Relaxed surfaces of Mg8TcSn7Sb16 (P-4)

Miller indices refer to the conventional cell with roughly a = 9.2 Å, c = 12.8 Å. A slab's termination, or an adsorbate's site, needn't be the most stable one. Unless it was free, the lattice is the bulk crystal's, which may come from another functional.

A (101) slab (32 Mg, 64 Sb, 28 Sn and 4 Tc atoms), relaxed in r2SCAN+rVV10 with the first 64 atoms held:
128
Lattice="15.7204 0 0 0 18.4297 0 0 0 26.6961" pbc="T T F"
Sb 15.414 9.175 10.776
Sb 15.414 18.39 10.776
Sb 7.556 0.011 11.005
Sb 3.622 2.301 11.013
Sb 11.493 2.284 11.031
Sb 7.593 4.574 11.023
Sb 15.413 4.588 10.976
Sb 3.635 6.914 10.995
Sb 11.516 6.931 11
Sb 7.556 9.226 11.005
Sb 3.622 11.516 11.013
Sb 11.493 11.499 11.031
Sb 7.593 13.788 11.023
Sb 15.413 13.803 10.976
Sb 3.635 16.128 10.995
Sb 11.516 16.146 11
Mg 4.917 0 11.937
Mg 0.953 2.259 11.876
Sn 4.932 4.607 11.947
Sn 12.778 4.607 11.937
Sn 0.976 6.91 11.917
Sn 8.865 6.921 11.949
Mg 4.917 9.215 11.937
Mg 0.953 11.474 11.876
Sn 4.932 13.822 11.947
Sn 12.778 13.822 11.937
Sn 0.976 16.125 11.917
Sn 8.865 16.136 11.949
Mg 12.815 0 11.964
Mg 8.873 2.274 12.01
Mg 12.815 9.215 11.964
Mg 8.873 11.489 12.01
Sb 0.914 2.308 14.686
Sb 12.689 4.627 14.741
Sb 0.875 6.907 14.741
Sb 4.858 9.204 14.734
Sb 0.914 11.523 14.686
Sb 12.689 13.842 14.741
Sb 0.875 16.121 14.741
Sb 4.858 18.419 14.734
Sb 12.499 0.04 14.804
Sb 8.875 2.121 14.849
Sb 4.887 4.641 14.764
Sb 8.921 7.094 14.785
Sb 12.499 9.255 14.804
Sb 8.875 11.336 14.849
Sb 4.887 13.856 14.764
Sb 8.921 16.308 14.785
Mg 10.04 4.607 15.643
Mg 10.04 13.822 15.643
Sn 2.202 0 15.66
Tc 10.077 0 15.67
Sn 6.163 2.294 15.683
Sn 13.984 2.304 15.666
Mg 2.217 4.607 15.67
Mg 6.224 6.941 15.671
Mg 13.938 6.956 15.657
Sn 2.202 9.215 15.66
Tc 10.077 9.215 15.67
Sn 6.163 11.508 15.683
Sn 13.984 11.519 15.666
Mg 2.217 13.822 15.67
Mg 6.224 16.156 15.671
Mg 13.938 16.171 15.657
Sb 2.691 4.134 6.666
Sb 2.69 13.349 6.665
Sb 6.13 1.149 6.814
Sb 6.13 10.364 6.814
Sb 10.288 8.949 6.971
Sb 10.288 18.163 6.971
Sb 10.461 4.264 7.199
Sb 10.461 13.479 7.198
Mg 7.814 3.354 7.337
Mg 7.814 12.569 7.337
Sb 14.464 1.906 7.687
Sb 14.465 11.121 7.687
Sb 14.475 6.819 7.783
Sb 2.349 8.744 7.818
Sb 14.475 16.034 7.784
Sb 2.349 17.958 7.817
Sn 11.612 1.923 8.213
Sn 3.777 2.069 8.184
Mg 0.333 4.379 8.15
Mg 11.574 6.733 8.155
Tc 15.614 8.955 8.203
Sn 11.612 11.138 8.213
Sn 3.777 11.285 8.184
Mg 0.333 13.593 8.15
Mg 11.574 15.947 8.155
Tc 15.615 18.17 8.203
Mg 3.81 6.085 8.307
Sn 7.8 8.587 8.307
Mg 3.809 15.299 8.307
Sn 7.8 17.801 8.307
Sb 6.798 5.787 8.449
Sb 6.797 15.001 8.449
Sb 10.179 9.023 18.205
Sb 10.179 18.238 18.205
Sb 9.822 4.751 18.423
Sb 13.783 6.624 18.436
Sb 9.822 13.965 18.423
Sb 13.783 15.839 18.436
Sb 6.192 2.328 18.507
Sb 14.02 2.328 18.488
Mg 11.258 2.411 18.505
Sb 1.969 4.619 18.471
Sb 6.139 6.62 18.471
Sb 2.14 9.128 18.496
Sb 6.192 11.543 18.507
Sb 14.02 11.543 18.488
Mg 11.258 11.626 18.505
Sb 1.969 13.834 18.471
Sb 6.139 15.835 18.471
Sb 2.14 18.342 18.496
Mg 7.384 9.068 18.572
Mg 7.384 18.283 18.572
Mg 3.461 2.335 18.792
Mg 15.089 8.997 18.766
Mg 3.461 11.55 18.792
Mg 15.089 18.212 18.766
Sn 3.493 6.799 19.372
Sn 3.493 16.014 19.372
Sn 11.269 6.805 19.754
Sn 11.269 16.02 19.754
Sn 15.178 4.581 19.894
Sn 15.178 13.796 19.894
Sn 7.415 4.507 19.965
Sn 7.415 13.722 19.965

A (100) slab (32 Mg, 64 Sb, 28 Sn and 4 Tc atoms), relaxed in r2SCAN+rVV10 with the first 64 atoms held:
128
Lattice="15.7204 0 0 -4.9174 14.9315 0 0 0 30.6044" pbc="T T F"
Sb 8.139 2.867 11.822
Sb -2.18 10.333 11.822
Mg 0 0 11.861
Mg 7.823 0.027 11.861
Sb 0.06 2.797 11.872
Sn 2.715 3.723 11.861
Tc 10.561 3.733 11.861
Sb 10.626 6.304 11.901
Sb 2.763 6.534 11.85
Mg 5.401 7.466 11.861
Mg 13.225 7.492 11.861
Sb 5.461 10.263 11.872
Tc 0.242 11.199 11.861
Sn 8.116 11.188 11.861
Sb 0.307 13.77 11.901
Sb 8.165 14 11.85
Sb 11.717 2.848 13.983
Sb 1.398 10.314 13.983
Mg 6.7 3.72 14.12
Mg 14.413 3.734 14.135
Sb -1.197 6.529 14.145
Mg -3.619 11.185 14.12
Mg 4.094 11.2 14.135
Sb 4.205 13.994 14.145
Sn 11.773 0.012 14.155
Sb 4.043 2.804 14.17
Sb 6.684 6.524 14.163
Sn 9.342 7.445 14.166
Sn 1.454 7.477 14.155
Sb 9.444 10.269 14.17
Sb -3.635 13.99 14.163
Sn -0.976 14.911 14.166
Sb 0.031 2.827 16.435
Sb 7.949 2.804 16.449
Sb -2.37 10.269 16.449
Sb 5.432 10.293 16.435
Sn 7.86 0 16.469
Sn 15.706 0.01 16.469
Mg 2.701 3.733 16.469
Mg 10.598 3.706 16.469
Sb 10.626 6.505 16.488
Sb 2.726 6.552 16.503
Sn -2.459 7.466 16.469
Sn 5.387 7.476 16.469
Mg 0.279 11.172 16.469
Mg 8.102 11.199 16.469
Sb 0.307 13.97 16.488
Sb 8.128 14.018 16.503
Mg 11.765 0.073 18.802
Sb 4.003 2.749 18.768
Sn 6.654 3.729 18.772
Sn 14.475 3.746 18.782
Sb 6.697 6.542 18.775
Sb -1.174 6.56 18.792
Mg 9.366 7.405 18.817
Mg 1.446 7.539 18.802
Sb 9.405 10.215 18.768
Sn -3.665 11.195 18.772
Sn 4.156 11.211 18.782
Sb -3.622 14.008 18.775
Sb 4.228 14.026 18.792
Mg -0.953 14.87 18.817
Sb 11.763 2.912 18.955
Sb 1.444 10.378 18.955
Sb 2.595 6.727 6.849
Sb 7.996 14.193 6.849
Sb 10.468 6.611 6.861
Sb 0.149 14.076 6.861
Sb -0.18 2.924 7.087
Sb 7.696 2.876 7.069
Sb -2.622 10.342 7.069
Sb 5.222 10.389 7.087
Sn 7.393 0.173 7.767
Sn 15.263 0.216 7.798
Mg 2.344 4.086 7.768
Sn 12.794 7.638 7.767
Sn 4.944 7.682 7.798
Mg 7.745 11.551 7.768
Mg 10.168 4.02 7.913
Mg -0.151 11.486 7.913
Mg 9.542 7.369 9.445
Mg 1.625 7.46 9.416
Mg -0.777 14.835 9.445
Mg 7.027 14.926 9.416
Sn 6.638 3.736 9.544
Sb 6.802 6.566 9.55
Sn -3.68 11.202 9.544
Sb -3.517 14.032 9.55
Sb 3.999 2.724 9.568
Sn -1.221 3.783 9.563
Sb -1.08 6.606 9.575
Sb 9.4 10.19 9.568
Sn 4.181 11.249 9.563
Sb 4.322 14.072 9.575
Sb 11.839 2.818 9.843
Sb 1.52 10.284 9.843
Sb 2.857 6.535 21.036
Sb 8.259 14.001 21.036
Sb 0.058 2.769 21.076
Sb 8.109 2.919 21.062
Sn 2.714 3.716 21.102
Tc 10.552 3.755 21.067
Sb 10.711 6.324 21.133
Sb 5.459 10.234 21.076
Sb -2.21 10.385 21.062
Tc 0.233 11.22 21.067
Sn 8.116 11.182 21.102
Sb 0.392 13.79 21.133
Mg 7.941 0.069 21.18
Mg 5.562 7.415 21.237
Mg -2.378 7.534 21.18
Mg -4.757 14.88 21.237
Mg 14.052 4.255 22.667
Mg 3.733 11.721 22.667
Sn 11.274 0.152 22.778
Sn 0.955 7.618 22.778
Sn 3.48 0.113 22.882
Mg 6.281 4.023 22.895
Sn 8.881 7.579 22.882
Mg 11.683 11.488 22.895
Sb 11.537 2.943 23.251
Sb 1.218 10.409 23.251
Sb 3.778 2.84 23.559
Sb 9.18 10.306 23.559
Sb 6.511 6.66 23.807
Sb -1.424 6.793 23.763
Sb -3.808 14.126 23.807
Sb 3.978 14.259 23.763

A (102) slab (32 Mg, 64 Sb, 28 Sn and 4 Tc atoms, net moment 1.9 μB), relaxed in r2SCAN+rVV10 with the first 48 atoms held:
128
Lattice="18.4297 0 0 9.2149 22.4025 0 0 0 24.9178" pbc="T T F"
Sb 9.255 9.944 11.002
Sb 18.469 9.944 11.002
Sn 4.607 7.071 11.218
Sn 13.822 7.071 11.218
Sb 4.627 9.876 11.19
Sb 13.842 9.876 11.19
Sn 9.215 18.263 11.204
Mg 13.822 18.272 11.218
Sn 18.43 18.263 11.204
Mg 23.037 18.272 11.218
Sb 9.226 21.074 11.216
Sb 18.441 21.074 11.216
Mg 9.215 7.097 11.256
Mg 18.43 7.097 11.256
Sb 13.788 21.092 11.254
Sb 23.003 21.092 11.254
Mg 6.956 10.765 12.459
Sn 11.519 10.773 12.505
Mg 16.171 10.765 12.459
Sn 20.734 10.773 12.505
Sb 6.914 13.568 12.535
Sb 11.516 13.586 12.522
Sb 16.128 13.568 12.535
Sb 20.731 13.586 12.522
Sn 16.136 21.989 12.545
Sn 25.351 21.989 12.545
Sb 2.121 2.486 12.618
Sb 11.336 2.486 12.618
Mg 11.489 22.051 12.555
Mg 20.704 22.051 12.555
Sb 7.094 2.421 12.663
Sb 16.308 2.421 12.663
Mg 4.607 3.255 13.8
Tc 9.215 3.281 13.838
Mg 13.822 3.255 13.8
Tc 18.43 3.281 13.838
Sb 9.175 5.853 13.829
Sb 18.39 5.853 13.829
Sb 4.588 6.053 13.832
Sb 13.803 6.053 13.832
Mg 9.215 14.482 13.838
Mg 18.43 14.482 13.838
Sb 9.204 17.28 13.839
Sb 18.419 17.28 13.839
Sn 13.822 14.492 13.852
Sn 23.037 14.492 13.852
Sb 13.856 17.309 13.868
Sb 23.071 17.309 13.868
Sb 15.95 21.513 6.844
Sb 20.316 10.633 6.948
Sb 11.065 10.621 6.958
Sb 20.794 21.437 7.073
Sb 25.338 19.896 7.63
Sn 7.945 7.967 7.666
Sn 12.858 18.569 7.731
Sn 19.599 19.082 7.699
Sn 17.276 7.825 7.771
Mg 16.644 19.042 7.767
Sb 16.088 10.405 7.933
Sb 6.839 10.587 7.998
Sb 13.869 13.971 8.003
Sb 23.043 14.045 8.039
Sb 11.5 21.028 8.042
Sb 18.391 2.423 8.141
Sb 9.205 2.563 8.18
Sn 23.216 21.672 8.528
Mg 18.209 22.159 8.501
Tc 18.429 11.031 8.614
Tc 9.215 11.075 8.634
Mg 27.208 22.009 8.569
Sb 4.637 2.671 8.66
Mg 10.814 8.463 8.744
Mg 13.332 11.322 8.71
Sn 13.992 22.274 8.677
Mg 20.143 8.512 8.767
Mg 22.46 11.407 8.786
Sb 18.466 13.476 9.037
Sb 14.012 2.148 9.077
Sb 9.195 13.498 9.14
Sb 25.322 17.735 9.692
Sn 2.1 3.139 9.789
Sn 11.354 3.119 9.801
Sb 16.107 6.247 9.806
Sb 6.908 6.342 9.772
Sn 6.625 14.675 9.832
Mg 20.98 14.686 9.845
Sb 11.487 17.299 9.827
Sb 20.748 17.526 9.781
Mg 7.139 3.449 9.861
Mg 16.511 3.38 9.917
Sb 11.54 6.047 9.924
Sb 20.724 6.063 9.925
Mg 11.87 14.518 9.854
Sn 15.873 14.453 9.857
Sb 16.103 17.301 9.866
Mg 11.441 7.214 14.63
Mg 20.639 7.201 14.645
Mg 16.15 18.499 14.739
Mg 25.355 18.527 14.717
Sb 6.676 9.31 14.922
Sb 15.887 9.321 14.919
Mg 18.43 0.496 15.041
Sb 20.676 20.585 15.023
Sb 11.357 9.95 15.248
Sb 20.56 9.952 15.245
Sb 11.318 20.934 15.202
Sb 16.057 21.263 15.346
Sb 25.325 21.256 15.338
Sn 20.741 17.731 15.549
Sn 11.516 17.982 15.502
Mg 7.168 2.112 15.616
Sn 6.882 6.479 15.588
Sn 16.127 6.482 15.57
Sn 8.734 10.976 15.679
Sn 17.937 10.994 15.677
Mg 18.695 22.32 15.748
Sn 4.302 0.054 15.84
Mg 4.682 11.106 15.78
Mg 13.911 11.133 15.761
Sn 22.721 22.262 15.755
Sb 10.042 2.622 16.225
Sb 18.863 2.998 16.244
Sb 8.198 13.558 16.431
Sb 17.421 13.578 16.444
Sb 12.978 2.438 16.471
Sb 14.572 13.713 16.526
Sb 23.778 13.689 16.523
Sb 4.597 2.633 16.635

A (102) slab (32 Mg, 64 Sb, 28 Sn and 4 Tc atoms, net moment 1.4 μB), relaxed in r2SCAN+rVV10 with the first 48 atoms held:
128
Lattice="18.4297 0 0 9.2149 22.4025 0 0 0 24.9178" pbc="T T F"
Sb 9.255 9.944 11.002
Sb 18.469 9.944 11.002
Sn 4.607 7.071 11.218
Sn 13.822 7.071 11.218
Sb 4.627 9.876 11.19
Sb 13.842 9.876 11.19
Sn 9.215 18.263 11.204
Mg 13.822 18.272 11.218
Sn 18.43 18.263 11.204
Mg 23.037 18.272 11.218
Sb 9.226 21.074 11.216
Sb 18.441 21.074 11.216
Mg 9.215 7.097 11.256
Mg 18.43 7.097 11.256
Sb 13.788 21.092 11.254
Sb 23.003 21.092 11.254
Mg 6.956 10.765 12.459
Sn 11.519 10.773 12.505
Mg 16.171 10.765 12.459
Sn 20.734 10.773 12.505
Sb 6.914 13.568 12.535
Sb 11.516 13.586 12.522
Sb 16.128 13.568 12.535
Sb 20.731 13.586 12.522
Sn 16.136 21.989 12.545
Sn 25.351 21.989 12.545
Sb 2.121 2.486 12.618
Sb 11.336 2.486 12.618
Mg 11.489 22.051 12.555
Mg 20.704 22.051 12.555
Sb 7.094 2.421 12.663
Sb 16.308 2.421 12.663
Mg 4.607 3.255 13.8
Tc 9.215 3.281 13.838
Mg 13.822 3.255 13.8
Tc 18.43 3.281 13.838
Sb 9.175 5.853 13.829
Sb 18.39 5.853 13.829
Sb 4.588 6.053 13.832
Sb 13.803 6.053 13.832
Mg 9.215 14.482 13.838
Mg 18.43 14.482 13.838
Sb 9.204 17.28 13.839
Sb 18.419 17.28 13.839
Sn 13.822 14.492 13.852
Sn 23.037 14.492 13.852
Sb 13.856 17.309 13.868
Sb 23.071 17.309 13.868
Sb 15.95 21.517 6.846
Sb 11.071 10.61 6.953
Sb 20.311 10.599 6.953
Sb 20.794 21.457 7.082
Sb 25.333 19.901 7.632
Sn 17.277 7.827 7.702
Sn 7.94 7.943 7.685
Sn 12.855 18.575 7.734
Sn 19.6 19.099 7.703
Mg 16.65 19.048 7.763
Sb 16.093 10.421 7.962
Sb 6.847 10.567 7.988
Sb 13.885 13.956 8.002
Sb 23.044 14.053 8.04
Sb 11.498 21.03 8.05
Sb 18.389 2.427 8.161
Sb 9.202 2.571 8.18
Sn 23.219 21.687 8.533
Mg 18.202 22.171 8.511
Sb 4.626 2.682 8.596
Tc 18.438 11.034 8.616
Tc 9.221 11.067 8.63
Mg 27.204 22.012 8.572
Mg 10.799 8.438 8.717
Mg 13.31 11.314 8.719
Sn 13.989 22.286 8.676
Mg 20.162 8.539 8.842
Mg 22.483 11.411 8.773
Sb 18.467 13.476 9.045
Sb 14.016 2.161 9.088
Sb 9.198 13.493 9.126
Sb 25.323 17.735 9.689
Sn 2.118 3.127 9.795
Sn 11.351 3.118 9.805
Sb 6.907 6.32 9.785
Sb 16.113 6.281 9.782
Sn 6.632 14.671 9.83
Mg 20.988 14.691 9.846
Sb 11.489 17.295 9.827
Sb 20.746 17.53 9.778
Mg 7.101 3.413 9.851
Mg 16.508 3.411 9.923
Sb 11.541 6.044 9.927
Sb 20.723 6.058 9.931
Mg 11.871 14.509 9.85
Sn 15.875 14.462 9.862
Sb 16.102 17.308 9.862
Mg 11.441 7.218 14.627
Mg 20.639 7.206 14.64
Mg 16.149 18.498 14.743
Mg 25.355 18.525 14.719
Sb 6.674 9.316 14.921
Sb 15.889 9.325 14.92
Sb 20.671 20.584 15.023
Mg 18.411 0.501 15.065
Sb 11.356 9.954 15.25
Sb 20.562 9.956 15.245
Sb 11.301 20.929 15.2
Sb 16.049 21.262 15.348
Sb 25.316 21.255 15.339
Sn 20.742 17.731 15.549
Sn 11.515 17.979 15.503
Mg 7.159 2.111 15.615
Sn 6.882 6.487 15.581
Sn 16.128 6.486 15.564
Sn 8.734 10.983 15.68
Sn 17.939 10.996 15.681
Mg 18.687 22.317 15.745
Sn 4.289 0.041 15.839
Mg 4.682 11.112 15.783
Mg 13.911 11.133 15.765
Sn 22.713 22.263 15.762
Sb 10.038 2.617 16.222
Sb 18.985 2.993 16.223
Sb 8.2 13.565 16.436
Sb 17.42 13.581 16.444
Sb 12.975 2.442 16.471
Sb 14.571 13.714 16.527
Sb 23.78 13.694 16.524
Sb 4.576 2.623 16.632
